Relaxed structures: P4/nmm TaMoN(001) on R-3m Bi2Se3(0001)

5 cells of TaMoN(001) on 3 of Bi2Se3(0001), with [110] along [1-210]; the film is strained by −0.8% and −4.5% in the plane and +2.1% along its normal. The learned potential PET-MAD placed the film on the substrate, for up to three pairs of terminations. DFT then relaxed up to 6 Å on each side of the interface, with the rest of the substrate held and the rest of the film rigid, and the same atoms of each slab alone.

The interface (18 Bi, 20 Mo, 20 N, 27 Se and 20 Ta atoms), relaxed in r2SCAN+rVV10:
105
Lattice="4.1476 0 0 -2.0738 10.7757 0 0 0 57.6" pbc="T T F"
Se 0.008 0.007 7.269
Se 2.082 3.599 7.269
Se 0.008 7.191 7.269
Bi 2.08 1.204 8.808
Bi 0.006 4.795 8.808
Bi 2.08 8.387 8.808
Se 0.005 2.398 10.745
Se 2.079 5.99 10.745
Se 0.005 9.582 10.745
Bi 0 0 12.664
Bi 2.074 3.592 12.664
Bi 0 7.184 12.664
Se 2.074 1.197 14.222
Se 0 4.789 14.222
Se 2.074 8.381 14.222
Se 0 2.395 16.969
Se 2.074 5.986 16.969
Se 0 9.578 16.969
Bi 0 0 18.528
Bi 2.074 3.592 18.528
Bi 0 7.184 18.528
Se 2.074 1.197 20.463
Se 0 4.789 20.463
Se 2.074 8.381 20.463
Bi 0 2.395 22.399
Bi 2.074 5.986 22.399
Bi 0 9.578 22.399
Se 0 0 23.957
Se 2.074 3.592 23.957
Se 0 7.184 23.957
Se 2.074 1.197 26.704
Se 0 4.789 26.704
Se 2.074 8.381 26.704
Bi 0 2.395 28.263
Bi 2.074 5.986 28.263
Bi 0 9.578 28.263
Se 4.128 0.013 30.229
Se 0.001 7.194 30.238
Se 2.077 3.599 30.333
Bi 2.063 1.204 32.052
Bi -0.003 4.827 32.135
Bi 2.072 8.364 32.15
Se -0.033 2.408 33.611
Se 2.082 6.092 33.776
Se 0.002 9.437 33.778
N 2.095 0.238 36.44
N 2.095 4.477 36.432
N 0.02 6.653 36.386
N 2.093 8.832 36.384
N 0.023 2.354 36.524
Ta 2.094 6.651 36.63
Ta 0.019 8.838 36.619
Ta 0.021 0.199 36.777
Ta 2.097 2.357 36.799
Ta 0.022 4.511 36.772
Mo 2.095 0.182 38.636
Mo 2.095 4.529 38.632
Mo 0.021 6.681 38.588
Mo 2.094 8.806 38.588
Mo 0.021 2.356 38.677
Mo 0.021 0.188 40.181
Mo 2.095 2.356 40.191
Mo 0.02 4.523 40.18
Mo 2.094 6.673 40.172
Mo 0.021 8.813 40.172
Ta 2.095 0.201 42.042
Ta 0.021 2.356 42.042
Ta 2.095 4.511 42.042
Ta 0.021 6.666 42.042
Ta 2.095 8.821 42.042
N 0.021 0.201 42.4
N 2.094 2.356 42.4
N 0.021 4.511 42.4
N 2.094 6.666 42.4
N 0.02 8.821 42.4
N 2.095 0.201 44.337
N 0.021 2.356 44.337
N 2.095 4.511 44.337
N 0.021 6.666 44.337
N 2.095 8.822 44.337
Ta 0.021 0.201 44.691
Ta 2.095 2.356 44.691
Ta 0.021 4.511 44.691
Ta 2.095 6.666 44.691
Ta 0.021 8.821 44.691
Mo 2.091 0.198 46.537
Mo 0.017 2.353 46.537
Mo 2.091 4.508 46.537
Mo 0.017 6.663 46.537
Mo 2.091 8.819 46.537
Mo 0.018 0.198 48.078
Mo 2.091 2.353 48.078
Mo 0.018 4.508 48.078
Mo 2.091 6.663 48.078
Mo 0.018 8.819 48.078
Ta 2.093 0.2 49.951
Ta 0.019 2.355 49.951
Ta 2.093 4.51 49.951
Ta 0.019 6.665 49.951
Ta 2.093 8.82 49.951
N 0.019 0.199 50.325
N 2.093 2.354 50.325
N 0.019 4.509 50.325
N 2.093 6.664 50.325
N 0.019 8.819 50.325

The strained slab of P4/nmm TaMoN(001) alone (20 Mo, 20 N and 20 Ta atoms), relaxed in r2SCAN+rVV10:
60
Lattice="4.1476 0 0 -2.0738 10.7757 0 0 0 28" pbc="T T F"
N 2.092 0.2 7.011
N 0.018 2.355 7.011
N 2.092 4.51 7.01
N 0.018 6.665 7.011
N 2.092 8.82 7.01
Ta 0.018 0.2 7.406
Ta 2.092 2.355 7.406
Ta 0.018 4.51 7.406
Ta 2.092 6.665 7.406
Ta 0.018 8.82 7.406
Mo 2.092 0.2 9.26
Mo 0.018 2.355 9.26
Mo 2.092 4.51 9.26
Mo 0.018 6.665 9.26
Mo 2.092 8.82 9.26
Mo 0.018 0.2 10.811
Mo 2.092 2.355 10.811
Mo 0.018 4.51 10.811
Mo 2.092 6.665 10.811
Mo 0.018 8.82 10.811
Ta 2.092 0.2 12.674
Ta 0.018 2.355 12.674
Ta 2.092 4.51 12.674
Ta 0.018 6.665 12.674
Ta 2.092 8.82 12.674
N 0.017 0.2 13.032
N 2.091 2.355 13.032
N 0.017 4.51 13.032
N 2.091 6.665 13.032
N 0.017 8.82 13.032
N 2.091 0.2 14.969
N 0.018 2.355 14.969
N 2.092 4.51 14.969
N 0.018 6.665 14.969
N 2.091 8.82 14.969
Ta 0.018 0.2 15.323
Ta 2.092 2.355 15.323
Ta 0.018 4.51 15.323
Ta 2.092 6.665 15.323
Ta 0.018 8.82 15.323
Mo 2.087 0.197 17.169
Mo 0.014 2.352 17.169
Mo 2.087 4.507 17.169
Mo 0.014 6.662 17.169
Mo 2.087 8.817 17.169
Mo 0.014 0.197 18.71
Mo 2.088 2.352 18.71
Mo 0.014 4.507 18.71
Mo 2.088 6.662 18.71
Mo 0.014 8.818 18.71
Ta 2.09 0.199 20.583
Ta 0.016 2.354 20.583
Ta 2.09 4.509 20.583
Ta 0.016 6.664 20.583
Ta 2.09 8.819 20.583
N 0.016 0.198 20.958
N 2.09 2.353 20.958
N 0.016 4.508 20.958
N 2.09 6.663 20.958
N 0.016 8.818 20.958
